Relaxed surfaces of Ti8B14CdSb (P3m1)

Miller indices refer to the conventional cell with roughly a = 3.0 Å, c = 29.9 Å. A slab's termination, or an adsorbate's site, needn't be the most stable one. Unless it was free, the lattice is the bulk crystal's, which may come from another functional.

A (0001) slab (14 B, 1 Cd, 1 Sb and 8 Ti atoms), relaxed in r2SCAN with the first 16 atoms held:
24
Lattice="3.0457 0 0 -1.5229 2.6377 0 0 0 41.7068" pbc="T T F"
Ti 0 0 12.785
B 1.523 0.879 14.392
B 0 1.758 14.394
Ti 0 0 16.003
B 1.523 0.879 17.607
B 0 1.758 17.607
Ti 0 0 19.211
B 1.523 0.879 20.82
B 0 1.758 20.82
Ti 0 0 22.428
B 1.523 0.879 24.034
B 0 1.758 24.032
Ti 0 0 25.635
B 1.523 0.879 27.249
B 0 1.758 27.246
Ti 0 0 28.861
Sb 0 1.758 7.29
Ti 0 0 9.629
B 1.523 0.879 11.163
B 0 1.758 11.18
B 1.523 0.879 30.484
B 0 1.758 30.475
Ti 0 0 32.008
Cd 0 1.758 34.456

A (10-15) slab (70 B, 5 Cd, 5 Sb and 40 Ti atoms), relaxed in r2SCAN with the first 41 atoms held:
120
Lattice="3.0457 0 0 1.5229 32.7342 0 0 0 26.6307" pbc="T T F"
B 3.046 1.523 11.233
Ti 3.046 10.233 11.225
B 1.523 8.477 11.412
B 3.046 19.998 11.681
Sb 3.046 15.801 11.754
Ti 1.523 18.231 11.863
B 1.523 26.96 11.863
B 1.523 1.17 12.038
Ti 3.046 25.137 12.022
B 3.046 8.133 12.222
B 1.523 23.311 12.178
Ti 1.523 32.081 12.196
Ti 1.523 6.297 12.374
B 3.046 30.254 12.353
B 3.046 4.465 12.528
Cd 1.523 12.035 12.979
B 3.046 22.955 12.982
Ti 1.523 21.13 13.14
B 1.523 29.901 13.158
B 1.523 4.113 13.334
B 3.046 19.305 13.297
Ti 3.046 28.074 13.314
Ti 3.046 2.282 13.488
B 1.523 26.251 13.473
B 1.523 0.461 13.647
Ti 1.523 9.17 13.639
B 3.046 7.414 13.826
B 1.523 18.935 14.095
Sb 1.523 14.738 14.168
Ti 3.046 17.168 14.277
B 3.046 25.897 14.277
Ti 1.523 24.075 14.436
B 3.046 0.107 14.452
B 1.523 7.07 14.636
B 3.046 22.248 14.592
Ti 3.046 31.018 14.61
Ti 3.046 5.234 14.788
B 1.523 29.192 14.767
B 1.523 3.402 14.942
Cd 3.046 10.973 15.393
B 1.523 21.892 15.396
B 3.046 10.058 7.416
Ti 3.046 1.335 7.506
Ti 1.523 8.358 7.576
B 1.523 25.283 7.609
B 3.046 32.433 7.619
B 3.046 6.646 7.799
Cd 1.523 14.178 8.134
B 3.046 25.049 8.064
B 1.523 31.968 8.253
B 1.523 6.197 8.433
Ti 1.523 23.145 8.388
Ti 1.523 11.189 8.507
B 3.046 21.488 8.573
Ti 3.046 30.157 8.558
Ti 3.046 4.398 8.73
B 1.523 28.467 8.732
B 1.523 2.576 8.8
Sb 1.523 17.11 8.813
B 3.046 9.473 9.011
B 1.523 21.044 9.198
B 3.046 28.039 9.403
Ti 3.046 19.341 9.485
B 3.046 2.217 9.612
Ti 1.523 26.222 9.628
B 3.046 24.359 9.746
Ti 1.523 0.411 9.824
B 1.523 9.182 9.815
B 1.523 31.289 9.933
Ti 3.046 7.34 10.007
B 1.523 5.517 10.11
Cd 3.046 13.021 10.519
B 1.523 24.006 10.566
B 3.046 30.951 10.745
Ti 3.046 22.184 10.775
B 3.046 5.158 10.912
B 1.523 20.367 10.885
Ti 1.523 29.139 10.948
Ti 1.523 3.33 11.067
B 3.046 27.328 11.061
Ti 3.046 20.063 15.565
B 3.046 28.823 15.57
B 1.523 18.224 15.725
Ti 1.523 27.01 15.682
B 3.046 3.067 15.763
Ti 1.523 1.234 15.858
B 3.046 25.199 15.887
Ti 3.046 8.112 16.094
B 1.523 32.148 16.068
B 1.523 6.361 16.218
B 3.046 17.83 16.516
Ti 1.523 16.055 16.67
B 1.523 24.859 16.698
Ti 3.046 23.005 16.808
Sb 3.046 13.536 16.89
B 3.046 31.792 16.885
B 3.046 5.986 16.983
B 1.523 21.188 17.02
Ti 1.523 29.928 17.004
Ti 1.523 4.198 17.225
B 3.046 28.111 17.228
B 3.046 2.384 17.438
B 3.046 20.829 17.829
Ti 1.523 18.983 17.898
B 1.523 27.683 17.898
Cd 1.523 9.914 18
B 1.523 1.907 18.056
Ti 3.046 25.991 18.073
Ti 3.046 0.286 18.247
B 3.046 17.196 18.21
B 1.523 24.177 18.374
B 3.046 5.345 18.546
Ti 1.523 6.834 18.483
B 3.046 31.105 18.566
B 1.523 16.71 18.846
B 3.046 23.707 19.009
B 1.523 30.874 19.021
Ti 1.523 22.074 19.125
Ti 3.046 15.134 19.192
Sb 1.523 12.704 19.708

A (01-14) slab (70 B, 5 Cd, 5 Sb and 40 Ti atoms), relaxed in r2SCAN with the first 80 atoms held:
120
Lattice="3.0457 0 0 0 31.7634 0 0 0 31.5275" pbc="T T F"
B 0 5.477 11.612
Ti 1.523 18.569 11.662
B 1.523 23.656 11.735
B 0 20.333 11.973
Ti 0 25.468 12.029
B 0 30.595 12.088
B 1.523 27.273 12.326
Ti 1.523 0.641 12.383
B 1.523 5.772 12.44
B 0 2.446 12.679
Ti 0 7.584 12.734
B 1.523 20.609 12.808
B 1.523 9.393 13.03
Ti 0 22.433 13.098
Sb 0 16.722 13.245
B 0 27.565 13.155
B 1.523 24.242 13.393
B 1.523 2.739 13.508
Ti 1.523 29.37 13.452
B 0 31.179 13.747
Ti 0 4.542 13.806
B 0 9.696 13.855
B 1.523 6.353 14.1
Ti 1.523 11.422 14.179
Cd 0 13.936 14.226
Ti 0 19.445 14.15
B 0 24.532 14.223
B 1.523 21.209 14.461
Ti 1.523 26.344 14.517
B 1.523 31.472 14.576
B 0 28.149 14.814
Ti 0 1.517 14.871
B 0 6.648 14.928
B 1.523 3.322 15.167
Ti 1.523 8.46 15.222
B 0 21.485 15.296
B 0 10.269 15.517
Ti 1.523 23.309 15.586
B 1.523 28.441 15.643
Sb 1.523 17.598 15.733
B 0 25.118 15.881
Ti 0 30.246 15.939
B 0 3.615 15.996
B 1.523 0.292 16.234
Ti 1.523 5.418 16.294
B 1.523 10.572 16.343
B 0 7.23 16.588
Ti 1.523 20.321 16.638
Ti 0 12.298 16.667
Cd 1.523 14.812 16.714
B 1.523 25.408 16.711
B 0 22.085 16.949
Ti 0 27.22 17.005
B 0 0.584 17.064
B 1.523 29.025 17.302
Ti 1.523 2.393 17.359
B 1.523 7.524 17.416
B 0 4.198 17.655
Ti 0 9.337 17.71
B 1.523 22.361 17.784
B 1.523 11.145 18.005
Ti 0 24.185 18.074
B 0 29.317 18.131
Sb 0 18.474 18.221
B 1.523 25.994 18.369
Ti 1.523 31.122 18.427
B 1.523 4.491 18.484
B 0 1.168 18.722
Ti 0 6.294 18.782
B 0 11.448 18.831
B 1.523 8.106 19.076
Ti 0 21.197 19.126
Ti 1.523 13.174 19.155
Cd 0 15.689 19.202
B 0 26.284 19.199
B 1.523 22.961 19.437
Ti 1.523 28.096 19.493
B 1.523 1.46 19.552
Ti 0 3.269 19.847
B 0 8.401 19.904
B 1.523 25.671 7.645
B 0 25.846 8.116
Ti 1.523 27.747 8.553
B 0 29.4 8.86
B 1.523 29.803 9.516
Ti 1.523 24.652 9.63
B 1.523 19.595 9.753
B 0 26.443 9.83
Ti 0 31.586 9.953
B 1.523 1.486 10.258
B 0 19.748 10.251
Ti 1.523 21.592 10.696
B 1.523 26.721 10.671
B 0 1.916 10.929
B 0 23.377 10.902
Ti 0 28.517 11.007
B 1.523 30.333 11.247
Ti 1.523 3.735 11.371
B 1.523 5.046 20.246
Ti 1.523 10.219 20.159
B 0 23.224 20.28
B 0 12.012 20.504
Ti 1.523 25.036 20.48
B 0 5.487 20.91
B 0 26.876 20.923
Sb 1.523 19.466 20.975
Ti 1.523 7.155 21.208
B 1.523 12.313 21.341
B 1.523 27.037 21.427
Ti 0 14.059 21.641
Ti 1.523 22.123 21.622
B 0 8.952 21.651
Cd 1.523 16.575 21.682
B 1.523 9.372 22.312
Ti 0 11.044 22.621
B 1.523 12.852 23.081
Sb 0 20.806 23.703
B 0 13.312 23.751
Ti 1.523 14.866 24.066
Cd 0 17.617 24.292

A (01-15) slab (70 B, 5 Cd, 5 Sb and 40 Ti atoms), relaxed in r2SCAN with the first 79 atoms held:
120
Lattice="3.0457 0 0 -1.5229 32.7342 0 0 0 30.9429" pbc="T T F"
Ti 1.523 3.344 11.673
B 0 27.314 11.688
B 0 5.173 11.828
Ti 1.523 29.137 11.847
B 1.523 20.352 11.871
Ti 0 22.193 12.022
B 0 30.963 12.003
B 1.523 24.019 12.178
B 1.523 5.53 12.632
Sb 0 16.509 12.602
Ti 0 7.359 12.787
B 1.523 31.317 12.808
B 1.523 9.185 12.944
Ti 1.523 0.409 12.965
B 0 24.371 12.984
B 0 2.232 13.123
Ti 1.523 26.2 13.139
Ti 0 19.293 13.298
B 0 28.023 13.298
B 1.523 21.076 13.474
B 0 9.55 13.744
Cd 0 13.806 13.792
B 1.523 2.587 13.927
Ti 1.523 11.296 13.936
Ti 0 4.407 14.087
B 1.523 28.377 14.103
B 1.523 6.236 14.243
B 0 21.415 14.285
Ti 0 30.199 14.261
Ti 1.523 23.255 14.436
B 1.523 32.026 14.418
B 0 25.082 14.592
B 0 6.593 15.046
Sb 1.523 17.572 15.016
Ti 1.523 8.422 15.201
B 0 32.38 15.222
Ti 0 1.472 15.379
B 0 10.248 15.358
B 1.523 25.434 15.398
B 1.523 3.294 15.537
Ti 0 27.263 15.554
Ti 1.523 20.356 15.712
B 1.523 29.085 15.712
B 0 22.139 15.888
B 1.523 10.613 16.158
Cd 1.523 14.869 16.206
B 0 3.65 16.342
Ti 0 12.359 16.351
Ti 1.523 5.47 16.501
B 0 29.439 16.517
B 0 7.299 16.657
B 1.523 22.477 16.699
Ti 1.523 31.262 16.675
B 1.523 0.354 16.832
Ti 0 24.318 16.85
B 1.523 26.144 17.006
Sb 0 18.635 17.43
B 1.523 7.655 17.46
B 0 0.709 17.636
Ti 0 9.485 17.616
Ti 1.523 2.535 17.793
B 1.523 11.31 17.773
B 0 26.497 17.812
B 0 4.357 17.951
Ti 1.523 28.325 17.968
Ti 0 21.419 18.126
B 0 30.148 18.126
B 1.523 23.201 18.302
B 0 11.675 18.573
Cd 0 15.932 18.62
B 1.523 4.712 18.756
Ti 1.523 13.421 18.765
Ti 0 6.532 18.915
B 1.523 30.502 18.931
B 1.523 8.361 19.071
B 0 23.54 19.114
Ti 0 32.325 19.089
B 0 1.417 19.246
Ti 1.523 25.381 19.264
B 1.523 22.079 7.607
B 0 22.351 8.048
Ti 1.523 24.241 8.373
B 0 25.884 8.565
B 1.523 19.075 8.926
B 1.523 26.34 9.194
B 0 19.214 9.432
Ti 0 28.143 9.49
Ti 1.523 21.173 9.644
B 0 23.023 9.734
B 1.523 29.822 9.661
B 0 30.295 10.298
B 1.523 23.352 10.559
Ti 1.523 32.11 10.61
B 1.523 1.059 10.779
Ti 0 25.172 10.768
B 1.523 26.992 10.872
Ti 1.523 18.231 10.98
B 0 19.987 11.056
B 0 1.545 11.409
B 1.523 1.881 19.946
B 0 8.705 19.892
Ti 1.523 10.549 19.993
Ti 0 3.558 20.148
Sb 1.523 19.886 20.122
B 0 12.365 20.199
B 1.523 5.392 20.461
Ti 1.523 22.612 20.577
B 1.523 12.729 21.011
Cd 1.523 17.024 21.02
B 0 5.873 21.097
Ti 0 14.499 21.175
Ti 1.523 7.562 21.274
B 0 9.395 21.583
B 1.523 9.867 22.207
Ti 0 11.56 22.383
B 1.523 13.4 22.705
Sb 0 21.43 22.737
B 0 13.911 23.337
Ti 1.523 15.487 23.525
Cd 0 18.259 23.547

A (10-15) slab (70 B, 5 Cd, 5 Sb and 40 Ti atoms), relaxed in r2SCAN with the first 79 atoms held:
120
Lattice="3.0457 0 0 1.5229 32.7342 0 0 0 30.9341" pbc="T T F"
B 3.046 0.107 11.689
Ti 1.523 24.075 11.672
B 3.046 22.248 11.828
Ti 3.046 31.018 11.846
B 1.523 7.07 11.872
Ti 3.046 5.234 12.024
B 1.523 29.192 12.003
B 1.523 3.402 12.178
Cd 3.046 10.973 12.629
B 1.523 21.892 12.632
Ti 3.046 20.067 12.79
B 3.046 28.838 12.808
B 1.523 18.242 12.947
B 3.046 3.05 12.984
Ti 1.523 27.011 12.965
Ti 1.523 1.219 13.138
B 3.046 25.189 13.123
Ti 3.046 8.108 13.289
B 1.523 32.132 13.298
B 1.523 6.351 13.476
B 3.046 17.872 13.745
Sb 3.046 13.675 13.819
Ti 1.523 16.105 13.928
B 1.523 24.834 13.928
Ti 3.046 23.012 14.086
B 3.046 31.779 14.103
B 1.523 21.185 14.243
B 3.046 6.008 14.286
Ti 1.523 29.955 14.261
Ti 1.523 4.171 14.438
B 3.046 28.129 14.417
B 3.046 2.339 14.592
Cd 1.523 9.91 15.043
B 3.046 20.829 15.046
Ti 1.523 19.004 15.204
B 1.523 27.775 15.222
B 1.523 1.988 15.398
B 3.046 17.179 15.361
Ti 3.046 25.949 15.379
B 1.523 24.126 15.537
Ti 3.046 0.156 15.553
Ti 1.523 7.045 15.703
B 3.046 31.069 15.712
B 3.046 5.288 15.891
Sb 1.523 12.613 16.233
B 1.523 16.81 16.159
Ti 3.046 15.043 16.342
B 3.046 23.772 16.342
Ti 1.523 21.949 16.5
B 1.523 30.716 16.517
B 1.523 4.945 16.7
B 3.046 20.123 16.657
Ti 3.046 28.893 16.675
B 1.523 27.066 16.831
Ti 3.046 3.109 16.852
B 1.523 1.277 17.006
Cd 3.046 8.847 17.457
B 1.523 19.766 17.461
Ti 3.046 17.942 17.618
B 3.046 26.713 17.636
B 3.046 0.925 17.812
B 1.523 16.117 17.775
Ti 1.523 24.886 17.793
B 3.046 23.063 17.951
Ti 3.046 31.828 17.967
Ti 3.046 5.982 18.117
B 1.523 30.007 18.126
B 1.523 4.226 18.305
Sb 3.046 11.55 18.647
B 3.046 15.747 18.573
Ti 1.523 13.98 18.756
B 1.523 22.709 18.756
Ti 3.046 20.887 18.914
B 3.046 29.654 18.931
B 3.046 3.882 19.114
B 1.523 19.06 19.071
Ti 1.523 27.83 19.089
B 3.046 26.004 19.246
Ti 1.523 2.046 19.266
B 1.523 5.325 7.598
B 3.046 5.06 8.042
Ti 1.523 3.175 8.374
B 3.046 1.531 8.567
B 1.523 8.344 8.92
B 1.523 1.077 9.196
B 3.046 8.193 9.426
Ti 1.523 32.01 9.49
Ti 1.523 6.25 9.634
B 3.046 4.399 9.733
B 3.046 30.333 9.66
B 1.523 29.86 10.298
B 1.523 4.07 10.558
Ti 3.046 28.044 10.611
Ti 3.046 2.249 10.767
B 1.523 26.36 10.779
B 1.523 0.427 10.873
Ti 1.523 9.163 10.944
B 3.046 7.424 11.059
B 3.046 25.875 11.409
Cd 1.523 7.821 19.889
B 3.046 18.711 19.893
B 1.523 25.541 19.946
Ti 1.523 16.875 19.991
Ti 3.046 23.861 20.148
B 3.046 15.046 20.196
Ti 1.523 5.008 20.454
B 1.523 22.027 20.46
B 1.523 14.668 21.003
Ti 3.046 12.874 21.142
B 3.046 21.544 21.098
Ti 1.523 19.857 21.277
Sb 1.523 10.362 21.397
B 3.046 18.017 21.578
B 1.523 17.532 22.201
Ti 3.046 15.844 22.378
Cd 3.046 6.711 22.504
B 1.523 14.018 22.684
B 3.046 13.531 23.32
Ti 1.523 11.982 23.692
Sb 3.046 9.547 24.208

A (10-14) slab (70 B, 5 Cd, 5 Sb and 40 Ti atoms), relaxed in r2SCAN with the first 72 atoms held:
120
Lattice="3.0457 0 0 0 31.7634 0 0 0 30.4822" pbc="T T F"
B 0 25.813 11.612
B 1.523 7.652 11.741
Ti 0 20.681 11.669
Ti 0 5.832 12.033
B 1.523 18.873 11.964
B 0 0.695 12.088
Cd 0 11.6 12.2
B 1.523 4.017 12.326
B 1.523 25.52 12.441
Ti 1.523 30.652 12.384
Ti 0 23.715 12.738
B 0 28.843 12.679
B 0 18.565 12.788
B 1.523 21.906 13.033
Ti 0 8.794 13.076
Ti 1.523 16.817 13.105
B 0 3.728 13.156
Sb 0 14.385 13.181
Ti 1.523 1.913 13.449
B 1.523 7.056 13.396
B 1.523 28.551 13.508
B 0 0.11 13.746
Ti 0 26.742 13.803
B 0 21.612 13.861
B 1.523 24.936 14.1
B 0 6.775 14.229
Ti 1.523 19.804 14.157
Ti 1.523 4.956 14.521
B 0 17.997 14.452
B 1.523 31.582 14.576
Cd 1.523 10.724 14.688
B 0 3.141 14.814
B 0 24.644 14.929
Ti 0 29.776 14.872
Ti 1.523 22.839 15.226
B 1.523 27.967 15.167
B 1.523 17.688 15.276
B 0 21.03 15.52
B 1.523 2.852 15.644
Ti 1.523 7.918 15.564
Ti 0 15.94 15.593
Sb 1.523 13.509 15.669
Ti 0 1.037 15.937
B 0 6.18 15.884
B 0 27.675 15.996
B 1.523 30.997 16.234
B 1.523 20.736 16.349
Ti 1.523 25.866 16.291
Ti 0 18.928 16.645
B 0 24.06 16.588
B 1.523 5.899 16.717
B 1.523 17.12 16.94
Ti 0 4.08 17.009
B 0 30.706 17.064
Cd 0 9.848 17.176
B 1.523 2.265 17.302
B 1.523 23.768 17.417
Ti 1.523 28.9 17.36
Ti 0 21.963 17.713
B 0 27.091 17.655
B 0 16.812 17.764
B 1.523 20.153 18.008
B 0 1.976 18.132
Ti 0 7.041 18.052
Ti 1.523 15.064 18.08
Sb 0 12.633 18.156
Ti 1.523 0.161 18.425
B 1.523 5.304 18.372
B 1.523 26.799 18.484
B 0 30.121 18.722
B 0 19.86 18.837
Ti 0 24.989 18.779
B 1.523 5.608 7.614
B 0 30.436 7.977
B 0 5.367 8.076
B 1.523 30.232 8.443
Ti 1.523 3.52 8.558
B 1.523 8.699 8.699
B 0 1.886 8.864
Ti 0 28.348 8.908
B 0 8.591 9.22
B 1.523 26.722 9.222
B 1.523 1.529 9.569
Ti 1.523 6.672 9.573
B 0 4.832 9.813
B 0 26.317 9.882
Ti 0 31.518 9.925
B 1.523 29.678 10.172
Ti 1.523 24.545 10.314
B 0 22.886 10.607
B 1.523 4.572 10.663
Ti 1.523 9.669 10.655
B 0 7.947 10.906
Ti 0 2.774 11.012
B 0 29.397 11.016
B 1.523 0.981 11.267
B 1.523 22.449 11.271
Ti 1.523 27.607 11.36
Ti 1.523 18.045 19.091
B 0 5.012 19.22
B 1.523 23.222 19.17
Ti 1.523 3.262 19.351
B 0 16.237 19.435
B 1.523 29.758 19.464
Cd 1.523 9.022 19.673
Ti 0 28.121 19.7
B 0 22.797 19.844
Ti 1.523 21.11 20.142
B 1.523 15.922 20.268
Ti 1.523 6.274 20.442
Ti 0 14.146 20.544
B 0 19.306 20.581
Sb 1.523 11.664 20.986
B 1.523 18.87 21.241
Ti 0 17.2 21.548
B 1.523 15.403 21.994
Cd 0 8.11 22.369
B 0 14.966 22.666
Ti 1.523 13.449 23.154
Sb 0 11.058 23.855

A (10-13) slab (70 B, 5 Cd, 5 Sb and 40 Ti atoms), relaxed in r2SCAN with the first 79 atoms held:
120
Lattice="3.0457 0 0 1.5229 30.9873 0 0 0 31.662" pbc="T T F"
B 3.046 26.309 11.63
B 1.523 22.976 11.659
Ti 1.523 10.137 11.905
Ti 3.046 0.208 12.011
Ti 3.046 21.198 12.099
B 1.523 5.093 12.392
B 3.046 8.431 12.364
B 1.523 19.42 12.539
B 1.523 26.085 12.48
B 3.046 29.416 12.45
Ti 3.046 3.308 12.83
Ti 3.046 24.309 12.92
B 1.523 8.217 13.217
B 1.523 1.534 13.271
B 1.523 29.191 13.301
Cd 3.046 12.19 13.357
B 3.046 19.179 13.384
B 1.523 22.529 13.36
Ti 3.046 6.427 13.654
Ti 3.046 27.411 13.74
Ti 1.523 17.462 13.84
B 3.046 1.311 14.121
B 1.523 4.642 14.091
Sb 3.046 15.045 14.111
B 3.046 22.303 14.209
B 1.523 25.636 14.18
Ti 3.046 9.463 14.456
Ti 1.523 20.525 14.649
Ti 3.046 30.522 14.561
B 3.046 4.42 14.942
B 1.523 7.757 14.914
B 3.046 25.411 15.03
B 1.523 28.742 15.001
B 3.046 18.747 15.089
Ti 1.523 2.635 15.38
Ti 1.523 23.636 15.471
B 3.046 0.861 15.821
B 3.046 7.544 15.767
Cd 1.523 11.516 15.907
B 1.523 18.506 15.935
B 3.046 21.856 15.91
B 3.046 28.518 15.851
Ti 1.523 5.754 16.204
Ti 1.523 26.738 16.29
Ti 3.046 16.789 16.39
B 3.046 3.968 16.642
B 1.523 0.637 16.671
Sb 1.523 14.372 16.661
B 3.046 24.962 16.73
B 1.523 21.629 16.759
Ti 1.523 8.789 17.006
Ti 1.523 29.848 17.111
Ti 3.046 19.851 17.199
B 1.523 3.746 17.493
B 3.046 7.083 17.465
B 1.523 18.073 17.639
B 1.523 24.738 17.58
B 3.046 28.068 17.551
Ti 3.046 1.961 17.93
Ti 3.046 22.962 18.021
B 1.523 6.87 18.318
B 1.523 0.187 18.371
B 1.523 27.844 18.401
Cd 3.046 10.843 18.457
B 3.046 17.832 18.485
B 1.523 21.182 18.46
Ti 3.046 5.08 18.754
Ti 3.046 26.064 18.84
Ti 1.523 16.115 18.941
B 1.523 3.295 19.192
Sb 3.046 13.698 19.212
B 1.523 30.951 19.222
B 3.046 20.956 19.31
B 1.523 24.289 19.281
Ti 3.046 8.116 19.556
Ti 1.523 19.178 19.749
Ti 3.046 29.174 19.662
B 3.046 3.073 20.043
B 1.523 6.41 20.015
B 3.046 30.626 7.649
B 1.523 30.498 8.136
Ti 3.046 28.643 8.726
B 1.523 27.021 9.167
B 1.523 5.875 9.263
Ti 1.523 0.821 9.551
B 3.046 5.678 9.76
B 3.046 26.675 9.855
B 1.523 30.046 9.895
B 1.523 8.999 10.065
Ti 1.523 3.926 10.366
Ti 1.523 24.938 10.44
B 3.046 8.938 10.608
B 3.046 2.189 10.718
B 3.046 29.834 10.756
B 3.046 23.321 10.898
Ti 1.523 7.074 11.125
Ti 1.523 28.073 11.234
B 3.046 5.289 11.532
B 1.523 1.971 11.563
B 3.046 23.958 20.043
B 3.046 17.397 20.203
Ti 1.523 1.299 20.408
Ti 1.523 22.318 20.507
B 3.046 6.189 20.883
Cd 1.523 10.22 21.017
B 1.523 30.501 20.986
B 1.523 17.147 21.06
B 3.046 20.555 21.104
Ti 1.523 4.459 21.154
Ti 3.046 15.399 21.474
B 3.046 30.383 21.506
B 1.523 20.174 21.806
Ti 1.523 7.542 22.002
Sb 1.523 12.961 22.11
Ti 3.046 18.526 22.239
B 1.523 16.768 22.823
B 3.046 16.383 23.528
Cd 3.046 9.529 23.773
Ti 1.523 14.909 24.132
Sb 3.046 12.574 25.011

A (10-12) slab (56 B, 4 Cd, 4 Sb and 32 Ti atoms), relaxed in r2SCAN with the first 49 atoms held:
96
Lattice="3.0457 0 0 0 30.4208 0 0 0 28.5075" pbc="T T F"
B 0 4.804 11.619
B 1.523 1.488 11.928
B 1.523 22.11 11.988
Ti 0 27.007 11.958
B 0 7.978 12.178
B 0 18.774 12.294
B 1.523 4.655 12.486
B 1.523 25.275 12.545
Ti 0 30.175 12.516
Cd 0 11.807 12.852
Ti 1.523 17.101 12.892
B 0 21.956 12.854
B 1.523 7.837 13.046
Ti 0 2.913 13.072
B 1.523 28.439 13.102
Sb 0 14.715 13.364
Ti 1.523 20.221 13.441
B 0 25.122 13.411
Ti 0 6.089 13.631
B 1.523 1.182 13.66
B 0 18.486 14.028
Ti 1.523 23.39 13.999
B 0 28.287 13.968
B 1.523 4.347 14.217
Ti 0 9.182 14.175
B 0 1.03 14.526
B 0 21.653 14.586
Ti 1.523 26.55 14.555
B 1.523 7.52 14.776
B 1.523 18.317 14.891
B 0 4.197 15.083
B 0 24.817 15.143
Ti 1.523 29.718 15.113
Cd 1.523 11.35 15.45
Ti 0 16.644 15.489
B 1.523 21.498 15.451
B 0 7.379 15.644
Ti 1.523 2.455 15.669
B 0 27.981 15.7
Sb 1.523 14.258 15.962
Ti 0 19.764 16.039
B 1.523 24.665 16.009
Ti 1.523 5.632 16.229
B 0 0.724 16.257
B 1.523 18.029 16.626
Ti 0 22.932 16.597
B 1.523 27.829 16.566
B 0 3.89 16.815
Ti 1.523 8.724 16.773
B 1.523 26.062 7.641
B 0 25.908 8.135
B 1.523 29.302 8.203
B 0 29.269 8.729
Ti 1.523 24.153 8.902
B 1.523 5.184 9.307
Ti 1.523 27.435 9.391
B 0 22.596 9.484
B 0 5.039 9.82
B 1.523 8.406 9.875
B 0 25.661 9.934
Ti 1.523 0.211 10.012
B 1.523 22.31 10.196
B 0 8.378 10.408
B 0 28.908 10.501
Ti 1.523 3.335 10.568
B 1.523 25.539 10.811
Ti 0 20.639 10.934
B 0 1.636 11.074
Ti 1.523 6.541 11.057
B 1.523 28.748 11.366
B 1.523 19.037 11.515
Ti 0 23.829 11.453
Ti 1.523 9.658 11.66
Ti 0 26.118 16.988
B 1.523 0.577 17.12
B 1.523 21.254 17.275
B 0 7.071 17.375
B 0 17.855 17.511
Ti 0 29.288 17.636
B 1.523 3.767 17.695
Cd 0 10.941 18.045
B 0 20.952 18.002
Ti 1.523 16.169 18.088
Ti 0 2.008 18.193
B 1.523 6.92 18.256
Ti 1.523 19.323 18.567
Ti 0 5.224 18.674
B 1.523 0.264 18.902
Sb 0 13.768 18.879
Ti 0 8.349 19.27
B 0 17.635 19.311
B 0 0.174 19.419
B 1.523 17.303 20.042
Cd 1.523 10.484 20.847
Ti 0 15.87 20.752
Sb 1.523 13.625 21.816

A (01-11) slab (56 B, 4 Cd, 4 Sb and 32 Ti atoms), relaxed in r2SCAN with the first 44 atoms held:
96
Lattice="3.0457 0 0 -1.5229 30.0758 0 0 0 27.2139" pbc="T T F"
Ti 0 11.6 11.312
B 1.523 0.386 11.417
B 1.523 20.78 11.387
Ti 0 8.472 11.588
Sb 1.523 16.966 11.722
B 0 27.261 11.699
Ti 0 5.259 11.87
Cd 1.523 14.024 11.981
B 0 24.058 11.981
Ti 0 2.065 12.152
B 1.523 10.151 12.322
B 0 20.84 12.264
Ti 1.523 28.936 12.434
B 1.523 6.941 12.605
Ti 1.523 25.74 12.715
B 1.523 3.74 12.887
Ti 1.523 22.535 12.997
B 1.523 0.54 13.169
B 0 10.24 13.197
Ti 1.523 19.379 13.275
B 0 7.021 13.481
B 0 27.415 13.45
B 0 24.214 13.732
B 0 3.818 13.763
Ti 1.523 11.832 13.94
B 0 0.617 14.044
B 0 21.011 14.014
Ti 1.523 8.704 14.215
Sb 0 17.197 14.35
B 1.523 27.492 14.326
Ti 1.523 5.49 14.498
Cd 0 14.256 14.609
B 1.523 24.289 14.608
Ti 1.523 2.296 14.779
B 0 10.382 14.95
B 1.523 21.071 14.891
Ti 0 29.167 15.061
B 0 7.173 15.232
Ti 0 25.971 15.343
B 0 3.971 15.514
Ti 0 22.766 15.625
B 0 0.771 15.796
B 1.523 10.471 15.825
Ti 0 19.611 15.903
B 1.523 6.555 7.658
B 1.523 0.128 8.204
B 0 6.592 8.162
B 0 26.954 8.49
B 0 0.233 8.725
Ti 1.523 8.315 9.047
B 1.523 26.943 9.022
B 0 20.582 9.077
Ti 1.523 5.066 9.334
Ti 1.523 1.867 9.615
B 1.523 20.614 9.59
B 0 9.874 9.76
Ti 0 28.709 9.831
B 0 6.74 9.971
Ti 0 25.492 10.183
B 0 3.52 10.258
B 0 0.329 10.537
B 1.523 10.092 10.487
Ti 0 22.311 10.462
Ti 0 19.135 10.706
B 1.523 27.165 10.822
B 1.523 6.809 10.857
B 1.523 3.596 11.125
B 1.523 23.981 11.114
B 1.523 7.264 16.106
B 1.523 27.65 16.088
B 1.523 4.049 16.388
B 1.523 24.444 16.359
Ti 0 12.083 16.564
B 1.523 0.829 16.679
B 1.523 21.227 16.668
Ti 0 8.966 16.767
Ti 0 5.715 17.043
B 0 27.748 16.964
Cd 1.523 14.494 17.222
Sb 1.523 17.447 17.232
B 0 24.526 17.232
Ti 0 2.529 17.328
B 0 21.284 17.538
Ti 1.523 29.389 17.525
B 1.523 10.554 17.649
Ti 1.523 26.186 17.898
B 1.523 4.207 18.19
Ti 1.523 22.996 18.168
B 0 10.811 18.411
Ti 1.523 19.845 18.535
B 0 4.254 18.709
B 0 24.68 19.037
Ti 1.523 12.239 19.129
B 1.523 24.722 19.557
Cd 0 14.827 20.004
Sb 0 18.045 20.221
